Relaxed structures from a DFT study of GaCl3 adsorbed on hydroxylated monoclinic ZrO2(-111), with 4.5 bridging OH per nm²

They can include metastable forms and reference structures, such as a clean host or a free molecule. Learned potentials proposed many of the starting structures, and made any amorphous part.

A slab (Cl3GaH12O78Zr36), relaxed in r2SCAN+rVV10 with the first 45 atoms held:
130
Lattice="11.9703 0 0 -4.9808 11.1149 0 0 0 31" pbc="T T F"
H 0.136 2.003 5.001
H 6.455 5.707 5.001
H 0.808 9.414 5
H 7.439 2.711 5.131
H 1.79 6.416 5.131
H -3.862 10.115 5.135
O -0.314 2.757 5.399
O 6.005 6.461 5.4
O 0.357 10.167 5.4
O 7.946 3.331 5.665
O 2.297 7.037 5.664
O -3.355 10.739 5.665
O 10.665 0.424 6.316
O 5.014 4.129 6.315
O -0.636 7.834 6.316
O 4.149 0.677 6.63
O 8.146 0.699 6.563
Zr 9.684 2.355 6.648
O -1.501 4.382 6.631
O 2.496 4.404 6.561
Zr 4.033 6.059 6.648
O -3.155 8.109 6.562
O 4.819 8.087 6.63
Zr -1.617 9.764 6.647
Zr 3.741 2.632 7.046
Zr -1.91 6.337 7.046
Zr 4.411 10.042 7.046
Zr 6.226 0.108 7.101
Zr 0.575 3.813 7.1
Zr 6.894 7.518 7.101
O 1.75 2.014 7.175
O 8.07 5.719 7.178
O 2.42 9.424 7.178
Zr 0.501 0.4 7.405
Zr 6.821 4.106 7.405
Zr 1.17 7.811 7.405
O 5.89 2.14 7.743
O 0.24 5.845 7.743
O 6.559 9.55 7.743
O -0.659 2.231 8.026
O 5.661 5.936 8.027
O 0.011 9.641 8.027
O 8.57 3.07 8.241
O 2.919 6.775 8.241
O -2.731 10.48 8.24
O 3.795 3.005 8.982
O -1.862 6.695 8.991
O 4.469 10.427 8.99
O 6.69 0.196 9.319
O 1.022 3.902 9.313
O 7.352 7.59 9.328
O 0.237 0.315 9.544
O 6.572 4.017 9.543
O 0.912 7.726 9.544
Zr 5.558 2.029 9.839
Zr -0.091 5.739 9.843
Zr 6.22 9.446 9.871
O 4.251 0.469 10.033
O 4.918 7.874 10.026
O -1.403 4.166 10.068
Zr -0.271 2.331 10.169
Zr 6.04 6.036 10.171
Zr 0.39 9.748 10.168
Zr 8.625 3.545 10.278
Zr 2.969 7.264 10.257
Zr -2.684 10.962 10.252
O 9.743 1.73 10.438
O 4.083 5.443 10.39
O -1.566 9.13 10.394
Zr 8.447 0.142 10.589
Zr 2.775 3.874 10.572
Zr -2.88 7.567 10.587
O 1.79 1.877 10.858
O 8.102 5.544 10.924
O 2.454 9.29 10.891
O 7.297 1.993 11.121
O 1.647 5.7 11.107
O -3.996 9.404 11.096
O 4.571 2.966 11.412
O -1.103 6.611 11.437
O 5.206 10.304 11.465
O -0.227 2.775 12.206
O 6.082 6.48 12.198
O 0.424 10.169 12.185
O 3.326 7.347 12.388
O -2.32 11.063 12.381
O 8.937 3.603 12.522
O 8.148 0.07 12.706
O 2.443 3.742 12.664
O -3.231 7.456 12.677
Zr 1.538 1.748 13.013
Zr 2.164 9.18 13.03
Zr 7.816 5.484 13.066
O 0.223 0.169 13.193
Zr 7.66 2.024 13.301
Zr 2.145 5.789 13.319
O 0.941 7.579 13.305
Zr -3.587 9.487 13.315
Zr 4.559 3.243 13.366
Zr -1.071 7.002 13.372
O 5.712 1.422 13.528
O 6.605 3.841 13.549
Zr 5.248 10.675 13.477
O 6.446 8.88 13.717
Zr -1.221 3.672 13.775
O 0.186 5.214 13.806
O 4.176 5.213 13.78
Zr 4.955 7.264 13.78
O -1.492 8.932 13.775
Zr -0.713 10.943 13.768
O 3.309 1.768 14.139
O -2.334 5.492 14.085
O 3.957 9.161 14.091
O 9.665 1.628 14.179
O 0.481 2.552 14.67
O 1.04 10.015 14.735
O 6.68 6.338 14.764
O 3.034 6.837 15.03
O -2.723 10.546 14.99
H 1.549 10.595 15.319
H 6.488 5.639 15.398
H 1.766 0.115 15.457
H 0.827 2.813 15.526
H 2.596 7.584 15.453
O 10.195 3.467 15.845
Cl 7.375 1.604 15.985
Ga 9.666 1.697 16.231
Cl 5.799 10.846 16.152
H 10.117 4.095 16.568
Cl 9.741 1.982 18.416

A slab (Cl3GaH12O78Zr36), relaxed in r2SCAN+rVV10 with the first 45 atoms held:
130
Lattice="11.9703 0 0 -4.9808 11.1149 0 0 0 31" pbc="T T F"
H 0.136 2.003 5.001
H 6.455 5.707 5.001
H 0.808 9.414 5
H 7.439 2.711 5.131
H 1.79 6.416 5.131
H -3.862 10.115 5.135
O -0.314 2.757 5.399
O 6.005 6.461 5.4
O 0.357 10.167 5.4
O 7.946 3.331 5.665
O 2.297 7.037 5.664
O -3.355 10.739 5.665
O 10.665 0.424 6.316
O 5.014 4.129 6.315
O -0.636 7.834 6.316
O 4.149 0.677 6.63
O 8.146 0.699 6.563
Zr 9.684 2.355 6.648
O -1.501 4.382 6.631
O 2.496 4.404 6.561
Zr 4.033 6.059 6.648
O -3.155 8.109 6.562
O 4.819 8.087 6.63
Zr -1.617 9.764 6.647
Zr 3.741 2.632 7.046
Zr -1.91 6.337 7.046
Zr 4.411 10.042 7.046
Zr 6.226 0.108 7.101
Zr 0.575 3.813 7.1
Zr 6.894 7.518 7.101
O 1.75 2.014 7.175
O 8.07 5.719 7.178
O 2.42 9.424 7.178
Zr 0.501 0.4 7.405
Zr 6.821 4.106 7.405
Zr 1.17 7.811 7.405
O 5.89 2.14 7.743
O 0.24 5.845 7.743
O 6.559 9.55 7.743
O -0.659 2.231 8.026
O 5.661 5.936 8.027
O 0.011 9.641 8.027
O 8.57 3.07 8.241
O 2.919 6.775 8.241
O -2.731 10.48 8.24
O 3.8 3.016 8.99
O -1.855 6.71 8.982
O 4.458 10.4 8.991
O 6.683 0.179 9.329
O 1.039 3.9 9.319
O 7.341 7.607 9.313
O 0.243 0.315 9.544
O 6.557 4.02 9.544
O 0.921 7.722 9.544
Zr -0.092 5.733 9.839
Zr 6.229 9.444 9.844
Zr 5.551 2.036 9.871
O 4.249 0.464 10.026
O -1.399 4.174 10.033
O 4.917 7.87 10.068
Zr -0.28 2.338 10.167
Zr 6.049 6.035 10.17
Zr 0.389 9.741 10.171
Zr 8.617 3.551 10.252
Zr 2.975 7.25 10.278
Zr -2.681 10.969 10.256
O 9.735 1.72 10.394
O 4.092 5.435 10.439
O -1.568 9.147 10.39
Zr 8.421 0.156 10.587
Zr 2.797 3.847 10.589
Zr -2.876 7.578 10.572
O 1.785 1.879 10.89
O 8.11 5.581 10.859
O 2.452 9.248 10.924
O 7.305 1.994 11.096
O 1.647 5.698 11.121
O -4.003 9.404 11.107
O -1.079 6.67 11.412
O 5.218 10.315 11.438
O 4.537 2.894 11.465
O -0.245 2.758 12.185
O 6.093 6.479 12.206
O 0.432 10.184 12.198
O 8.981 3.653 12.382
O -2.324 11.051 12.388
O 3.287 7.308 12.523
O 8.07 0.045 12.677
O 2.498 3.773 12.706
O -3.207 7.446 12.664
Zr 1.494 1.769 13.029
Zr 7.859 5.452 13.014
Zr 2.166 9.188 13.067
O 6.542 3.873 13.193
O 0.272 0.168 13.306
Zr 7.714 2.076 13.315
Zr 2.009 5.728 13.301
Zr -3.505 9.493 13.32
Zr -1.091 6.946 13.366
Zr 5.249 10.706 13.372
Zr 4.579 3.264 13.477
O 0.062 5.125 13.528
O 0.955 7.545 13.55
O 5.776 1.468 13.717
O 9.81 1.521 13.775
Zr -1.382 3.531 13.768
Zr 5.099 7.376 13.775
O -1.474 8.917 13.78
O 6.506 8.918 13.806
Zr -0.694 10.968 13.78
O 3.288 1.75 14.091
O -2.341 5.471 14.139
O 3.986 9.197 14.086
O 4.014 5.332 14.179
O 0.371 2.603 14.735
O 6.801 6.256 14.669
O 1.029 10.041 14.764
O 8.577 3.132 14.991
O -2.615 10.541 15.03
H 0.88 3.184 15.318
H 0.837 9.341 15.398
H 1.928 0.173 15.454
H 8.084 3.812 15.462
H 7.142 6.514 15.528
O 4.545 7.17 15.844
Cl 1.726 5.307 15.988
Cl 5.13 3.433 16.152
Ga 4.017 5.4 16.233
H 4.47 7.798 16.567
Cl 4.097 5.685 18.416

A slab (Cl3GaH12O78Zr36), relaxed in r2SCAN+rVV10 with the first 45 atoms held:
130
Lattice="11.9703 0 0 -4.9808 11.1149 0 0 0 31" pbc="T T F"
H 0.136 2.003 5.001
H 6.455 5.707 5.001
H 0.808 9.414 5
H 7.439 2.711 5.131
H 1.79 6.416 5.131
H -3.862 10.115 5.135
O -0.314 2.757 5.399
O 6.005 6.461 5.4
O 0.357 10.167 5.4
O 7.946 3.331 5.665
O 2.297 7.037 5.664
O -3.355 10.739 5.665
O 10.665 0.424 6.316
O 5.014 4.129 6.315
O -0.636 7.834 6.316
O 4.149 0.677 6.63
O 8.146 0.699 6.563
Zr 9.684 2.355 6.648
O -1.501 4.382 6.631
O 2.496 4.404 6.561
Zr 4.033 6.059 6.648
O -3.155 8.109 6.562
O 4.819 8.087 6.63
Zr -1.617 9.764 6.647
Zr 3.741 2.632 7.046
Zr -1.91 6.337 7.046
Zr 4.411 10.042 7.046
Zr 6.226 0.108 7.101
Zr 0.575 3.813 7.1
Zr 6.894 7.518 7.101
O 1.75 2.014 7.175
O 8.07 5.719 7.178
O 2.42 9.424 7.178
Zr 0.501 0.4 7.405
Zr 6.821 4.106 7.405
Zr 1.17 7.811 7.405
O 5.89 2.14 7.743
O 0.24 5.845 7.743
O 6.559 9.55 7.743
O -0.659 2.231 8.026
O 5.661 5.936 8.027
O 0.011 9.641 8.027
O 8.57 3.07 8.241
O 2.919 6.775 8.241
O -2.731 10.48 8.24
O 3.797 3.023 8.974
O -1.854 6.714 8.988
O 4.473 10.432 8.993
O 6.69 0.188 9.314
O 1.023 3.904 9.308
O 7.354 7.596 9.325
O 0.236 0.315 9.543
O 6.568 4.022 9.546
O 0.915 7.732 9.546
Zr 5.558 2.027 9.831
Zr -0.09 5.743 9.843
Zr 6.223 9.445 9.868
O 4.247 0.462 10.001
O -1.407 4.17 10.031
O 4.915 7.875 10.008
Zr -0.278 2.335 10.158
Zr 6.04 6.04 10.178
Zr 0.391 9.754 10.171
Zr 8.624 3.554 10.275
Zr 2.971 7.271 10.26
Zr -2.681 10.966 10.252
O 4.092 5.437 10.419
O -1.556 9.134 10.414
O 9.752 1.732 10.455
Zr 8.445 0.144 10.593
Zr 2.768 3.874 10.562
Zr -2.877 7.568 10.583
O 1.772 1.881 10.858
O 8.111 5.56 10.907
O 2.452 9.297 10.898
O 7.298 1.988 11.08
O 1.65 5.708 11.1
O -3.99 9.402 11.097
O 4.509 2.878 11.402
O -1.107 6.598 11.439
O 5.211 10.288 11.476
O -0.217 2.86 12.198
O 6.099 6.554 12.193
O 0.453 10.248 12.197
O 3.34 7.368 12.389
O -2.298 11.073 12.379
O 8.995 3.625 12.503
O 8.153 0.095 12.712
O 2.446 3.761 12.662
O -3.207 7.459 12.687
Zr 1.559 1.762 13.01
Zr 7.837 5.483 13.048
Zr 2.185 9.204 13.042
O 6.534 3.9 13.139
O 0.246 0.183 13.155
Zr 7.649 2.083 13.266
Zr 4.548 3.276 13.335
Zr 2.147 5.811 13.316
O 0.941 7.6 13.268
Zr -3.551 9.499 13.303
Zr -1.066 7 13.374
Zr 5.29 10.669 13.474
O 5.754 1.496 13.722
Zr -1.188 3.668 13.769
O 0.187 5.229 13.785
O 4.179 5.237 13.768
Zr 4.974 7.265 13.782
O -1.468 8.944 13.771
O 6.492 8.904 13.791
Zr -0.686 10.964 13.786
O 9.695 1.612 14.134
O 3.316 1.761 14.113
O -2.324 5.472 14.121
O 3.992 9.17 14.097
O 0.498 2.595 14.647
O 6.689 6.262 14.747
O 1.067 10.02 14.744
O 3.02 6.857 15.021
O -2.704 10.541 14.996
O 7.862 2.751 15.293
H 7.181 6.706 15.444
H 1.561 10.488 15.435
H 1.775 0.086 15.485
H 2.582 7.595 15.461
H 0.45 2.274 15.552
H 7.138 2.994 15.876
Ga 9.309 1.62 16.02
Cl 5.99 11.076 16.177
Cl -1.528 3.446 16.657
Cl 7.848 0.464 17.198

A slab (Cl3GaH12O78Zr36), relaxed in r2SCAN+rVV10 with the first 45 atoms held:
130
Lattice="11.9703 0 0 -4.9808 11.1149 0 0 0 31" pbc="T T F"
H 0.136 2.003 5.001
H 6.455 5.707 5.001
H 0.808 9.414 5
H 7.439 2.711 5.131
H 1.79 6.416 5.131
H -3.862 10.115 5.135
O -0.314 2.757 5.399
O 6.005 6.461 5.4
O 0.357 10.167 5.4
O 7.946 3.331 5.665
O 2.297 7.037 5.664
O -3.355 10.739 5.665
O 10.665 0.424 6.316
O 5.014 4.129 6.315
O -0.636 7.834 6.316
O 4.149 0.677 6.63
O 8.146 0.699 6.563
Zr 9.684 2.355 6.648
O -1.501 4.382 6.631
O 2.496 4.404 6.561
Zr 4.033 6.059 6.648
O -3.155 8.109 6.562
O 4.819 8.087 6.63
Zr -1.617 9.764 6.647
Zr 3.741 2.632 7.046
Zr -1.91 6.337 7.046
Zr 4.411 10.042 7.046
Zr 6.226 0.108 7.101
Zr 0.575 3.813 7.1
Zr 6.894 7.518 7.101
O 1.75 2.014 7.175
O 8.07 5.719 7.178
O 2.42 9.424 7.178
Zr 0.501 0.4 7.405
Zr 6.821 4.106 7.405
Zr 1.17 7.811 7.405
O 5.89 2.14 7.743
O 0.24 5.845 7.743
O 6.559 9.55 7.743
O -0.659 2.231 8.026
O 5.661 5.936 8.027
O 0.011 9.641 8.027
O 8.57 3.07 8.241
O 2.919 6.775 8.241
O -2.731 10.48 8.24
O 3.792 3.012 8.987
O -1.857 6.706 8.996
O 4.48 10.439 8.983
O 6.676 0.2 9.309
O 1.033 3.9 9.313
O 7.361 7.597 9.324
O 0.242 0.309 9.542
O 6.568 4.024 9.544
O 0.907 7.723 9.549
Zr -0.091 5.736 9.848
Zr 5.546 2.038 9.852
Zr 6.232 9.438 9.856
O 4.244 0.463 10.037
O -1.407 4.166 10.025
O 4.916 7.885 9.998
Zr -0.267 2.328 10.125
Zr 6.04 6.044 10.171
Zr 2.969 7.274 10.249
Zr 0.384 9.753 10.185
Zr 8.618 3.552 10.275
Zr -2.678 10.95 10.267
O 9.753 1.733 10.44
O 4.09 5.448 10.402
O -1.566 9.12 10.414
Zr 8.425 0.163 10.557
Zr 2.791 3.869 10.593
Zr -2.877 7.553 10.604
O 1.789 1.863 10.871
O 8.102 5.557 10.916
O 2.453 9.309 10.855
O 7.29 1.99 11.095
O 1.66 5.699 11.106
O -4.002 9.394 11.119
O 4.554 2.938 11.443
O -1.115 6.57 11.463
O 5.209 10.311 11.451
O -0.196 2.856 12.142
O 6.119 6.569 12.175
O 0.428 10.187 12.211
O 3.338 7.41 12.369
O -2.313 11.047 12.412
O 8.941 3.612 12.462
O 8.134 0.078 12.669
O 2.425 3.741 12.694
O -3.204 7.441 12.718
Zr 1.562 1.752 13.014
Zr 2.185 9.188 13.005
Zr 7.824 5.484 13.064
O 0.222 0.216 13.236
O 0.932 7.567 13.241
Zr 7.678 2.024 13.313
Zr 2.134 5.809 13.294
Zr -3.564 9.489 13.336
Zr 4.558 3.27 13.425
O 6.607 3.856 13.416
Zr -1.063 6.96 13.408
Zr 5.242 10.73 13.392
O 5.721 1.44 13.647
O 4.18 5.275 13.648
Zr -1.224 3.567 13.663
O 0.204 5.192 13.845
Zr 4.971 7.301 13.753
O -1.477 8.905 13.833
O 6.46 8.95 13.784
Zr -0.694 10.939 13.863
O 9.734 1.676 14.034
O 3.282 1.761 14.127
O -2.326 5.377 14.13
O 3.984 9.225 14.111
O 0.409 2.564 14.731
O 6.657 6.318 14.74
O 1.112 9.928 14.686
O 3.053 6.851 15.001
O -2.743 10.538 15.013
H 0.938 3.146 15.286
H 6.404 5.61 15.349
H 2.612 7.581 15.449
H 1.806 0.16 15.459
O 7.544 1.826 15.536
H 1.524 10.332 15.454
H 8.416 1.79 15.95
Cl 5 3.818 16.222
Cl 4.717 0.409 16.756
Ga 6.176 2.044 16.786
Cl 7.18 2.242 18.665
